Relaxed structures from a DFT study of B on C's site at the 30° Shockley partial in C (Fd-3m)

They can include metastable forms and reference structures, such as a clean host or a free molecule. Learned potentials proposed many of the starting structures, and made any amorphous part.

The defect in the dipole's cell (BC575, charge -1), relaxed in r2SCAN:
576
Lattice="13.4648 -12.3769 0.6472 12.7765 12.3769 -0.4994 0 0 10.0687" pbc="T T T"
C 7.858 5.919 -0.176
C 10.813 3.852 -0.057
C 16.621 4.382 -0.077
C 12.256 5.909 -0.053
C 16.61 5.913 -0.087
C 9.329 6.431 -0.11
C 18.053 6.432 -0.129
C 9.341 7.983 -0.091
C 9.402 1.784 -0.024
C 13.777 1.8 0.011
C 10.849 2.31 -0.017
C 15.212 2.32 -0.012
C 15.181 3.86 -0.045
C 12.267 4.368 -0.045
C 13.711 6.421 -0.049
C 13.718 7.961 -0.034
C 10.816 8.487 -0.041
C 15.169 8.47 -0.044
C 10.854 10.03 0.009
C 15.192 10.009 -0.007
C 12.328 10.545 0.033
C 8.116 -0.291 0.133
C 12.399 -0.261 0.084
C 9.508 0.24 0.076
C 8.141 -1.853 0.205
C 18.381 -4.36 0.308
C 6.735 -3.941 0.311
C 6.734 -2.455 0.303
C 5.279 -4.429 0.373
C 19.855 -3.829 0.378
C 19.854 -2.253 0.361
C 3.85 -1.86 0.468
C 21.376 -1.77 0.605
C 3.883 -0.282 0.56
C 2.502 0.25 0.624
C 2.627 1.815 0.743
C 25.877 -0.265 0.764
C 24.458 0.266 0.8
C 4.129 2.317 0.805
C 21.503 -0.218 0.871
C 4.161 3.864 0.864
C 21.667 2.388 0.993
C 21.682 3.912 1.008
C 5.644 4.359 0.978
C 7.122 6.446 1.044
C 20.231 1.904 1.115
C 8.607 3.843 1.139
C 18.788 4.411 1.109
C 18.781 5.931 1.105
C 6.025 -0.436 1.202
C 7.182 1.745 1.155
C 15.95 1.81 1.247
C 8.638 2.296 1.187
C 17.377 2.34 1.201
C 13.004 3.854 1.224
C 17.352 3.877 1.169
C 10.07 4.366 1.179
C 14.45 4.37 1.214
C 10.062 5.914 1.168
C 14.438 5.908 1.205
C 11.526 6.425 1.2
C 15.885 6.422 1.185
C 11.538 7.969 1.218
C 15.888 7.954 1.194
C 13 8.479 1.235
C 14.58 -0.256 1.332
C 18.893 -0.208 1.313
C 11.659 0.252 1.333
C 16.011 0.267 1.305
C 11.594 1.795 1.266
C 13.037 2.313 1.258
C 13.034 10.022 1.278
C 14.491 10.536 1.28
C 11.748 -10.542 1.385
C 13.206 -10.028 1.387
C 13.237 -8.484 1.432
C 14.701 -7.974 1.448
C 11.788 -4.373 1.45
C 13.236 -3.859 1.441
C 13.201 -2.318 1.407
C 10.287 -1.812 1.417
C 14.645 -1.8 1.399
C 10.227 -0.27 1.359
C 7.346 0.203 1.351
C 10.351 -7.959 1.471
C 10.352 -6.426 1.48
C 14.712 -6.428 1.467
C 11.803 -5.914 1.455
C 16.178 -5.919 1.497
C 16.169 -4.37 1.486
C 8.886 -3.881 1.495
C 17.632 -3.848 1.526
C 8.86 -2.344 1.463
C 17.601 -2.3 1.478
C 6.008 -1.909 1.55
C 19.057 -1.75 1.51
C 20.214 0.432 1.463
C 19.12 -6.451 1.619
C 7.453 -5.936 1.558
C 7.449 -4.416 1.555
C 20.596 -4.364 1.687
C 4.556 -3.916 1.657
C 4.571 -2.393 1.672
C 22.079 -3.869 1.8
C 4.736 0.213 1.794
C 22.111 -2.322 1.86
C 23.612 -1.821 1.922
C 1.782 -0.273 1.864
C 0.363 0.256 1.899
C 23.737 -0.256 2.04
C 22.356 0.277 2.104
C 4.864 1.765 2.06
C 22.389 1.855 2.197
C 6.385 2.248 2.304
C 6.385 3.824 2.287
C 20.958 4.424 2.291
C 7.857 5.92 2.341
C 19.504 2.45 2.362
C 19.503 3.937 2.353
C 7.858 4.355 2.357
C 16.624 4.381 2.44
C 16.612 5.913 2.43
C 9.328 6.431 2.409
C 18.057 6.431 2.388
C 9.34 7.985 2.428
C 18.123 0.287 2.531
C 9.394 1.782 2.497
C 13.78 1.8 2.527
C 18.097 1.849 2.459
C 10.846 2.308 2.501
C 15.215 2.32 2.504
C 10.812 3.851 2.461
C 15.183 3.859 2.472
C 12.267 4.367 2.473
C 12.256 5.909 2.464
C 13.711 6.422 2.468
C 13.72 7.962 2.482
C 10.815 8.488 2.478
C 15.174 8.473 2.473
C 10.851 10.031 2.529
C 15.204 10.014 2.508
C 13.912 -10.555 2.63
C 12.406 -0.261 2.6
C 16.731 -0.242 2.589
C 9.469 0.241 2.607
C 13.84 0.257 2.58
C 12.324 10.545 2.554
C 11.048 -10.015 2.672
C 15.385 -10.036 2.655
C 11.07 -8.474 2.71
C 15.422 -8.492 2.708
C 12.52 -7.965 2.702
C 12.521 -6.42 2.709
C 9.62 -5.919 2.75
C 13.982 -5.914 2.721
C 9.616 -4.385 2.74
C 13.971 -4.373 2.711
C 11.056 -3.856 2.707
C 15.426 -3.857 2.722
C 11.024 -2.321 2.674
C 15.39 -2.315 2.682
C 8.119 -1.835 2.727
C 12.462 -1.804 2.654
C 16.837 -1.788 2.688
C 8.025 -0.3 2.661
C 16.899 -7.988 2.755
C 8.179 -6.436 2.791
C 16.917 -6.435 2.773
C 18.386 -5.924 2.839
C 18.383 -4.36 2.824
C 6.716 -3.899 2.833
C 6.701 -2.354 2.824
C 5.277 -4.42 2.892
C 19.858 -3.832 2.894
C 19.862 -2.264 2.875
C 3.885 -1.859 2.983
C 21.397 -1.78 3.111
C 3.988 -0.302 3.065
C 2.549 0.245 3.124
C 20.27 0.429 3.174
C 25.866 -0.265 3.292
C 21.582 -0.225 3.321
C 24.446 0.266 3.328
C 2.639 1.81 3.254
C 4.133 2.309 3.317
C 4.163 3.861 3.378
C 20.257 1.901 3.538
C 21.677 2.395 3.491
C 21.689 3.916 3.519
C 5.645 4.357 3.494
C 18.788 4.412 3.637
C 18.782 5.932 3.63
C 7.121 6.446 3.563
C 7.16 1.738 3.682
C 8.631 2.29 3.707
C 17.376 2.34 3.724
C 8.603 3.84 3.657
C 13.004 3.854 3.741
C 17.352 3.878 3.692
C 10.069 4.364 3.696
C 14.45 4.37 3.731
C 10.062 5.912 3.685
C 14.437 5.907 3.722
C 11.526 6.424 3.716
C 15.884 6.421 3.702
C 11.538 7.968 3.735
C 15.887 7.952 3.713
C 18.97 -0.206 3.763
C 11.663 0.252 3.842
C 16.004 0.266 3.832
C 11.596 1.795 3.782
C 15.949 1.81 3.77
C 13.038 2.313 3.774
C 13.001 8.479 3.751
C 13.036 10.021 3.792
C 14.495 10.536 3.793
C 11.745 -10.544 3.906
C 13.207 -10.033 3.901
C 11.785 -5.898 3.947
C 13.201 -2.32 3.925
C 10.29 -1.814 3.929
C 14.644 -1.8 3.918
C 10.235 -0.27 3.868
C 14.576 -0.256 3.857
C 7.27 0.202 3.936
C 13.235 -8.495 3.951
C 10.354 -7.956 3.987
C 14.7 -7.972 3.966
C 10.353 -6.42 3.988
C 14.723 -6.423 3.986
C 16.185 -5.919 4.008
C 11.783 -4.374 3.959
C 16.172 -4.367 4.003
C 8.887 -3.882 4.007
C 13.235 -3.861 3.96
C 17.637 -3.845 4.041
C 8.863 -2.345 3.975
C 17.609 -2.293 3.993
C 19.079 -1.743 4.017
C 19.12 -6.451 4.136
C 7.456 -5.936 4.069
C 7.451 -4.417 4.062
C 20.595 -4.363 4.206
C 4.552 -3.92 4.179
C 4.562 -2.4 4.208
C 5.983 -1.906 4.16
C 22.076 -3.866 4.321
C 22.106 -2.315 4.382
C 23.6 -1.816 4.445
C 1.793 -0.273 4.37
C 4.657 0.219 4.378
C 0.373 0.257 4.407
C 5.969 -0.433 4.524
C 23.69 -0.252 4.575
C 22.249 0.295 4.634
C 4.842 1.775 4.588
C 22.353 1.849 4.716
C 6.378 2.259 4.824
C 6.381 3.827 4.805
C 20.963 4.416 4.807
C 19.538 2.349 4.875
C 19.524 3.895 4.866
C 7.857 4.356 4.875
C 7.857 5.919 4.858
C 16.61 5.913 4.947
C 9.328 6.431 4.925
C 18.055 6.432 4.905
C 9.341 7.983 4.944
C 18.215 0.297 5.038
C 9.402 1.783 5.011
C 13.777 1.8 5.045
C 18.121 1.831 4.972
C 10.849 2.31 5.017
C 15.212 2.32 5.022
C 10.813 3.852 4.978
C 15.182 3.86 4.99
C 12.267 4.368 4.99
C 16.621 4.382 4.957
C 12.256 5.909 4.981
C 13.711 6.421 4.985
C 13.718 7.961 5
C 10.816 8.487 4.993
C 15.169 8.47 4.991
C 10.854 10.03 5.043
C 15.192 10.009 5.027
C 13.916 -10.554 5.145
C 12.399 -0.263 5.119
C 16.772 -0.243 5.092
C 9.508 0.238 5.11
C 13.832 0.256 5.099
C 12.328 10.545 5.068
C 11.028 -10.025 5.191
C 15.388 -10.037 5.17
C 11.068 -8.489 5.226
C 15.423 -8.492 5.222
C 12.518 -8.006 5.215
B 12.528 -6.426 5.232
C 14.02 -5.902 5.237
C 13.985 -4.372 5.227
C 11.057 -3.866 5.227
C 15.431 -3.848 5.239
C 11.023 -2.326 5.195
C 15.398 -2.309 5.198
C 8.142 -1.854 5.24
C 12.459 -1.806 5.172
C 16.847 -1.784 5.203
C 8.116 -0.292 5.168
C 16.899 -7.99 5.271
C 8.184 -6.435 5.311
C 16.914 -6.436 5.291
C 9.629 -5.918 5.269
C 9.616 -4.386 5.259
C 18.382 -4.36 5.342
C 6.736 -3.942 5.346
C 6.734 -2.455 5.337
C 18.384 -5.925 5.358
C 5.279 -4.429 5.408
C 19.855 -3.829 5.413
C 19.855 -2.253 5.396
C 3.85 -1.86 5.502
C 21.375 -1.771 5.64
C 3.883 -0.282 5.595
C 2.502 0.25 5.659
C 25.876 -0.265 5.798
C 24.457 0.265 5.835
C 2.627 1.815 5.777
C 4.129 2.317 5.839
C 21.502 -0.219 5.905
C 4.161 3.864 5.899
C 21.667 2.388 6.027
C 21.684 3.912 6.042
C 5.644 4.359 6.012
C 20.231 1.904 6.149
C 18.788 4.411 6.144
C 18.782 5.931 6.14
C 7.122 6.446 6.079
C 6.025 -0.436 6.236
C 7.182 1.745 6.189
C 8.639 2.295 6.222
C 17.378 2.34 6.235
C 8.607 3.843 6.174
C 17.353 3.877 6.204
C 10.07 4.366 6.213
C 14.45 4.37 6.248
C 10.062 5.914 6.203
C 14.438 5.908 6.239
C 11.526 6.425 6.234
C 15.885 6.421 6.219
C 15.888 7.954 6.229
C 18.893 -0.207 6.348
C 16.011 0.267 6.339
C 11.594 1.795 6.301
C 15.951 1.81 6.282
C 13.037 2.313 6.292
C 13.004 3.854 6.258
C 11.537 7.969 6.252
C 13 8.479 6.269
C 13.034 10.022 6.312
C 14.491 10.536 6.314
C 11.748 -10.544 6.42
C 13.208 -10.034 6.427
C 13.202 -2.32 6.442
C 14.645 -1.799 6.433
C 10.228 -0.272 6.394
C 14.58 -0.256 6.366
C 7.346 0.203 6.386
C 11.659 0.251 6.367
C 13.237 -8.496 6.461
C 10.352 -7.958 6.504
C 14.7 -7.973 6.48
C 10.351 -6.421 6.525
C 14.724 -6.424 6.497
C 11.783 -5.9 6.525
C 16.184 -5.92 6.537
C 11.783 -4.374 6.495
C 16.172 -4.369 6.521
C 8.887 -3.882 6.53
C 13.235 -3.861 6.475
C 8.861 -2.345 6.498
C 17.602 -2.299 6.512
C 10.288 -1.815 6.452
C 19.057 -1.75 6.544
C 20.214 0.432 6.498
C 7.456 -5.936 6.594
C 7.45 -4.416 6.59
C 17.633 -3.848 6.561
C 6.008 -1.909 6.584
C 19.119 -6.451 6.654
C 20.596 -4.364 6.721
C 4.556 -3.917 6.691
C 4.571 -2.393 6.706
C 22.079 -3.869 6.835
C 4.736 0.213 6.829
C 22.111 -2.322 6.895
C 1.782 -0.273 6.899
C 0.363 0.256 6.937
C 23.612 -1.821 6.957
C 23.737 -0.256 7.075
C 22.355 0.277 7.139
C 4.864 1.765 7.094
C 22.389 1.855 7.231
C 6.385 2.248 7.338
C 6.385 3.824 7.321
C 20.959 4.424 7.326
C 19.504 2.45 7.397
C 19.503 3.937 7.388
C 7.858 4.355 7.392
C 7.857 5.92 7.376
C 9.328 6.431 7.443
C 18.057 6.431 7.422
C 9.394 1.782 7.531
C 18.097 1.849 7.494
C 10.846 2.308 7.535
C 15.215 2.32 7.539
C 10.812 3.851 7.495
C 15.183 3.859 7.506
C 12.267 4.367 7.507
C 16.624 4.381 7.474
C 12.256 5.909 7.498
C 16.612 5.913 7.464
C 13.711 6.422 7.502
C 9.34 7.985 7.462
C 13.72 7.962 7.517
C 10.815 8.488 7.512
C 15.174 8.473 7.507
C 15.204 10.014 7.542
C 12.406 -0.261 7.635
C 16.731 -0.242 7.623
C 9.469 0.24 7.641
C 13.839 0.257 7.615
C 18.123 0.287 7.566
C 13.78 1.8 7.562
C 10.851 10.031 7.563
C 12.323 10.545 7.588
C 13.912 -10.556 7.668
C 11.047 -10.015 7.706
C 15.385 -10.036 7.691
C 11.07 -8.474 7.741
C 15.422 -8.492 7.739
C 12.52 -7.965 7.731
C 13.971 -4.373 7.743
C 11.056 -3.856 7.746
C 11.024 -2.321 7.715
C 15.39 -2.315 7.717
C 12.462 -1.804 7.689
C 16.837 -1.788 7.723
C 8.024 -0.301 7.695
C 16.899 -7.988 7.79
C 8.18 -6.436 7.832
C 12.52 -6.42 7.754
C 16.916 -6.435 7.81
C 9.62 -5.919 7.789
C 13.982 -5.914 7.75
C 9.616 -4.385 7.778
C 15.426 -3.857 7.756
C 8.119 -1.835 7.762
C 18.386 -5.925 7.877
C 5.277 -4.42 7.926
C 18.383 -4.36 7.859
C 6.716 -3.899 7.867
C 19.858 -3.832 7.929
C 6.701 -2.354 7.858
C 19.862 -2.264 7.91
C 3.885 -1.859 8.017
C 21.397 -1.78 8.146
C 3.988 -0.302 8.099
C 2.549 0.245 8.158
C 20.27 0.428 8.209
C 25.866 -0.265 8.327
C 2.639 1.81 8.289
C 21.582 -0.224 8.356
C 24.446 0.267 8.363
C 4.134 2.309 8.352
C 4.164 3.861 8.413
C 21.677 2.395 8.525
C 5.645 4.357 8.528
C 20.256 1.901 8.573
C 21.687 3.915 8.554
C 7.122 6.446 8.598
C 7.16 1.738 8.716
C 8.631 2.29 8.741
C 8.603 3.841 8.692
C 17.351 3.877 8.727
C 10.069 4.364 8.731
C 18.787 4.412 8.671
C 10.062 5.912 8.72
C 18.781 5.932 8.665
C 15.883 6.421 8.736
C 15.887 7.952 8.747
C 18.969 -0.206 8.798
C 11.596 1.795 8.816
C 15.949 1.81 8.805
C 13.038 2.313 8.808
C 17.376 2.34 8.758
C 13.004 3.854 8.775
C 14.45 4.37 8.765
C 14.437 5.907 8.756
C 11.526 6.424 8.751
C 11.538 7.968 8.769
C 13.001 8.479 8.786
C 13.036 10.021 8.827
C 14.494 10.537 8.827
C 11.745 -10.542 8.941
C 13.204 -10.028 8.941
C 10.234 -0.269 8.903
C 14.576 -0.256 8.891
C 11.663 0.252 8.876
C 16.004 0.266 8.866
C 13.236 -8.483 8.981
C 10.352 -7.957 9.02
C 14.7 -7.973 8.998
C 10.353 -6.425 9.033
C 14.712 -6.428 9.016
C 11.804 -5.913 9.017
C 16.179 -5.918 9.048
C 11.788 -4.373 9.004
C 16.17 -4.368 9.037
C 8.887 -3.882 9.041
C 13.235 -3.859 8.993
C 8.862 -2.344 9.01
C 13.201 -2.318 8.96
C 17.608 -2.294 9.027
C 10.289 -1.812 8.964
C 14.643 -1.8 8.952
C 7.27 0.202 8.97
C 7.453 -5.937 9.104
C 7.45 -4.416 9.097
C 17.636 -3.845 9.076
C 19.079 -1.743 9.051
C 19.12 -6.451 9.171
C 20.595 -4.362 9.24
C 4.552 -3.92 9.213
C 4.561 -2.4 9.242
C 5.982 -1.905 9.195
C 22.076 -3.866 9.355
C 22.106 -2.314 9.416
C 1.793 -0.273 9.405
C 4.657 0.219 9.412
C 0.373 0.257 9.441
C 23.6 -1.816 9.479
C 5.969 -0.433 9.559
C 23.69 -0.251 9.61
C 4.842 1.775 9.623
C 22.251 0.297 9.669
C 22.354 1.854 9.751
C 6.382 3.827 9.839
C 20.962 4.415 9.842
C 6.378 2.259 9.859
C 19.537 2.349 9.91
C 19.522 3.894 9.901
C 7.858 4.356 9.909
C 18.12 1.83 10.006
C 16.77 -0.245 10.127
C 13.832 0.256 10.133
C 18.214 0.296 10.072
C 13.915 -10.551 10.18
C 11.035 -10.02 10.226
C 15.388 -10.037 10.205
C 11.023 -2.323 10.229
C 15.393 -2.313 10.232
C 12.459 -1.804 10.206
C 16.845 -1.787 10.237
C 11.065 -8.477 10.261
C 15.423 -8.492 10.256
C 12.519 -7.967 10.251
C 16.899 -7.99 10.306
C 8.18 -6.436 10.346
C 12.525 -6.425 10.266
C 16.912 -6.436 10.325
C 9.626 -5.919 10.304
C 13.983 -5.914 10.27
C 9.615 -4.385 10.293
C 13.972 -4.372 10.261
C 11.056 -3.863 10.261
C 15.428 -3.856 10.273
C 18.384 -5.925 10.392
